Relaxed surfaces of TiO2 (C2/m)

Miller indices refer to the conventional cell with roughly a = 12.2 Å, b = 3.8 Å, c = 18.8 Å, beta = 95.6°. A slab's termination, or an adsorbate's site, needn't be the most stable one. Unless it was free, the lattice is the bulk crystal's, which may come from another functional.

A (001) slab (24 O and 12 Ti atoms), relaxed in r2SCAN with the first 16 atoms held:
36
Lattice="3.752 0 0 -1.876 6.1167 0 0 0 31.506" pbc="T T F"
O 1.876 2.131 11.7
O 0 3.964 11.654
O 1.876 4.011 13.542
O 1.876 0.01 13.642
O 0 2.19 13.619
Ti 1.876 1.763 13.885
Ti 0 4.331 13.953
O 1.876 1.809 15.725
O 0 4.337 15.722
Ti 1.876 1.904 17.496
O 1.876 3.908 17.629
Ti 0 4.36 17.56
O 0 2.259 17.901
O 1.876 0.048 17.997
O 0 4.232 19.701
O 1.876 2.022 19.797
O 0 0.017 7.299
O 1.876 2.256 7.373
O 0 3.891 7.383
Ti 0 1.812 7.718
Ti 1.876 4.333 7.75
O 0 1.849 9.515
O 1.876 4.293 9.534
Ti 0 1.818 11.3
Ti 1.876 4.38 11.348
O 0 0.031 11.569
O 0 0.384 20.102
Ti 0 2.384 20.186
Ti 0 6.027 20.17
O 0 2.573 21.957
O 0 5.912 21.992
Ti 0 2.46 23.763
Ti 0 6.018 23.765
O 0 0.379 24.116
O 1.876 1.999 24.06
O 0 4.227 24.273

A (001) slab (24 O and 12 Ti atoms), relaxed in r2SCAN:
36
Lattice="3.752 0 0 -1.876 6.1167 0 0 0 31.6436" pbc="T T F"
O 1.876 0.002 7.402
O 0 2.243 7.488
O 1.876 3.877 7.489
Ti 1.876 1.799 7.842
Ti 0 4.321 7.843
O 1.876 1.827 9.634
O 0 4.292 9.633
Ti 1.876 1.777 11.432
Ti 0 4.342 11.434
O 1.876 0 11.697
O 0 2.143 11.782
O 1.876 3.967 11.775
O 1.876 2.143 13.673
O 0 3.977 13.669
O 0 0 13.84
Ti 0 1.784 14.028
Ti 1.876 4.327 14.033
O 0 1.95 15.821
O 1.876 4.166 15.822
Ti 0 1.789 17.611
Ti 1.876 4.333 17.615
O 0 0 17.804
O 1.876 2.14 17.975
O 0 3.974 17.971
O 1.876 0 19.946
O 0 2.149 19.868
O 1.876 3.974 19.862
Ti 1.876 1.774 20.21
Ti 0 4.34 20.211
O 1.876 1.825 22.011
O 0 4.29 22.01
Ti 1.876 1.795 23.8
Ti 0 4.318 23.802
O 0 2.24 24.155
O 1.876 3.874 24.155
O 0 6.115 24.241

A (20-1) slab (48 O and 24 Ti atoms), relaxed in r2SCAN:
72
Lattice="3.752 0 0 1.876 19.1324 0 0 0 28.5937" pbc="T T F"
O 3.752 10.419 7.335
Ti 1.876 10.714 7.805
O 1.876 12.5 7.928
O 3.752 14.648 8.415
Ti 1.876 14.163 8.717
O 1.876 16.23 8.767
O 3.752 18.401 9.11
Ti 3.752 16.551 9.195
O 1.876 9.898 9.436
O 3.752 1.395 9.733
Ti 1.876 0.873 9.983
O 1.876 2.991 10.102
O 1.876 13.743 10.432
Ti 3.752 3.263 10.568
O 3.752 5.159 10.705
O 1.876 7.354 10.949
O 3.752 16.072 10.914
Ti 1.876 9.46 11.189
Ti 3.752 6.828 11.339
O 3.752 9.018 11.558
O 1.876 0.46 11.716
O 1.876 11.256 11.752
Ti 1.876 12.987 12.089
O 3.752 2.763 12.256
O 3.752 13.314 12.514
Ti 3.752 15.633 12.661
O 1.876 15.209 12.942
O 3.752 6.806 13.165
O 1.876 8.966 13.286
O 3.752 17.318 13.286
Ti 3.752 19.099 13.465
Ti 3.752 9.011 13.695
O 3.752 0.271 13.863
Ti 3.752 2.523 14.057
O 3.752 10.783 14.067
O 1.876 2.094 14.312
O 1.876 12.934 14.282
O 3.752 4.244 14.527
Ti 3.752 12.504 14.537
O 3.752 14.756 14.731
Ti 3.752 6.016 14.899
Ti 1.876 15.061 15.129
O 1.876 6.061 15.308
O 1.876 16.842 15.307
O 3.752 8.221 15.429
O 3.752 18.951 15.652
Ti 1.876 18.527 15.933
O 3.752 1.714 16.08
O 3.752 12.264 16.337
Ti 1.876 2.04 16.505
O 1.876 3.771 16.842
O 1.876 14.567 16.878
O 3.752 6.01 17.036
Ti 3.752 8.199 17.255
Ti 1.876 5.567 17.405
O 1.876 7.673 17.644
O 1.876 18.088 17.68
O 3.752 9.868 17.889
Ti 3.752 11.764 18.025
O 1.876 1.284 18.161
O 1.876 12.036 18.492
Ti 1.876 14.154 18.611
O 3.752 13.632 18.861
O 1.876 5.129 19.158
Ti 1.876 17.608 19.399
O 1.876 15.758 19.483
O 3.752 17.929 19.827
Ti 1.876 0.864 19.877
O 3.752 0.379 20.179
O 1.876 2.527 20.666
Ti 1.876 4.313 20.788
O 3.752 4.608 21.259
